Relaxed crystal structures

Na2MgSi2O6 (Fdd2), relaxed in r2SCAN:
{"group": "Fdd2", "cell": {"a": 7.114, "b": 21.455, "c": 7.46}, "sites": [["Na", "16b", 0.0194, 0.1711, 0], ["Mg", "8a", 0, 0, 0.0205], ["Si", "16b", 0.0388, 0.167, 0.5458], ["O", "16b", 0.0338, 0.2681, 0.124], ["O", "16b", 0.0462, 0.4225, 0.6499], ["O", "16b", 0.1037, 0.1215, 0.7157]]}
